Relaxed structures: PdAl2 with Zn on 3 of 7 Pd sites

The cell and atoms relaxed within their starting symmetry. The learned potential PET-MAD chose the sites of any additives.

The crystal (Al14Pd4Zn3), relaxed in r2SCAN:
{"group": "P-1", "cell": {"a": 7.225, "b": 7.227, "c": 7.241, "alpha": 99.6, "beta": 99.44, "gamma": 99.55}, "sites": [["Al", "2i", 0.0357, 0.3931, 0.3185], ["Al", "2i", 0.1085, 0.1793, 0.9697], ["Al", "2i", 0.1814, 0.9633, 0.6111], ["Al", "2i", 0.2512, 0.7503, 0.2436], ["Al", "2i", 0.324, 0.5362, 0.8951], ["Al", "2i", 0.3951, 0.3246, 0.5342], ["Al", "2i", 0.4616, 0.1092, 0.173], ["Pd", "2i", 0.2133, 0.8565, 0.9258], ["Pd", "2i", 0.357, 0.4311, 0.2165], ["Zn", "1f", 0.5, 0, 0.5], ["Zn", "2i", 0.0701, 0.2828, 0.6412]]}
